Relaxed surfaces of RuPdSbTe3 (P21)

Miller indices refer to the conventional cell with roughly a = 6.7 Å, b = 6.5 Å, c = 6.7 Å, beta = 106.2°. A slab's termination, or an adsorbate's site, needn't be the most stable one. Unless it was free, the lattice is the bulk crystal's, which may come from another functional.

A (001) slab (4 Pd, 4 Ru, 4 Sb and 12 Te atoms), relaxed in r2SCAN:
24
Lattice="6.5352 0 0 0 6.7017 0 0 0 25.8221" pbc="T T F"
Te 5.675 1.488 7.319
Te 4.189 5.02 7.322
Pd 6.498 3.967 8.109
Ru 3.321 0.591 8.16
Te 2.422 3.038 8.466
Sb 0.886 6.436 8.759
Sb 4.165 0.458 10.51
Te 5.664 3.878 10.63
Pd 3.244 2.911 11.228
Ru 6.482 6.254 11.293
Te 0.826 1.935 11.959
Te 2.37 5.421 11.976
Te 5.638 6.128 13.847
Te 4.093 2.912 13.864
Ru 3.215 5.295 14.529
Pd 6.512 1.937 14.594
Te 2.396 0.969 15.192
Sb 0.898 4.39 15.312
Sb 4.154 5.112 17.063
Te 5.689 1.809 17.356
Pd 3.231 0.881 17.713
Ru 0.053 4.257 17.662
Te 2.407 3.359 18.504
Te 0.922 6.529 18.5

A (001) slab with OH added as an adsorbate (1 H, 1 O, 4 Pd, 4 Ru, 4 Sb and 12 Te atoms), relaxed in r2SCAN with the first 12 atoms held:
26
Lattice="6.5352 0 0 0 6.7017 0 0 0 25.8221" pbc="T T F"
Te 5.675 1.488 6.069
Te 4.189 5.02 6.072
Ru 3.321 0.591 6.91
Pd 6.498 3.967 6.859
Te 2.422 3.038 7.216
Sb 0.886 6.436 7.509
Sb 4.165 0.458 9.26
Te 5.664 3.878 9.38
Pd 3.244 2.911 9.978
Ru 6.482 6.254 10.043
Te 0.826 1.935 10.709
Te 2.37 5.421 10.726
Te 4.109 2.924 12.611
Te 5.659 6.119 12.604
Pd 6.521 1.953 13.333
Ru 3.214 5.297 13.271
Te 2.405 0.982 13.928
Sb 0.894 4.42 14.138
Sb 4.122 5.201 15.773
Te 5.721 1.844 16.043
Pd 3.24 0.962 16.47
Ru 0.013 4.299 16.637
Te 2.425 3.437 17.258
Te 0.922 6.67 17.343
O 5.523 4.161 18.347
H 5.547 4.963 18.883

A (001) slab with O2H added as an adsorbate (1 H, 2 O, 4 Pd, 4 Ru, 4 Sb and 12 Te atoms), relaxed in r2SCAN with the first 12 atoms held:
27
Lattice="6.5352 0 0 0 6.7017 0 0 0 25.8221" pbc="T T F"
Te 5.675 1.488 6.069
Te 4.189 5.02 6.072
Ru 3.321 0.591 6.91
Pd 6.498 3.967 6.859
Te 2.422 3.038 7.216
Sb 0.886 6.436 7.509
Sb 4.165 0.458 9.26
Te 5.664 3.878 9.38
Pd 3.244 2.911 9.978
Ru 6.482 6.254 10.043
Te 0.826 1.935 10.709
Te 2.37 5.421 10.726
Te 4.106 2.922 12.608
Te 5.655 6.122 12.606
Pd 6.519 1.96 13.333
Ru 3.211 5.292 13.273
Te 2.402 0.978 13.929
Sb 0.886 4.417 14.133
Sb 4.123 5.226 15.78
Te 5.732 1.865 16.04
Pd 3.243 0.979 16.461
Ru 6.529 4.342 16.649
Te 2.432 3.459 17.267
Te 0.934 6.698 17.332
O 5.591 4.073 18.36
O 5.219 5.257 19.096
H 4.62 4.863 19.747
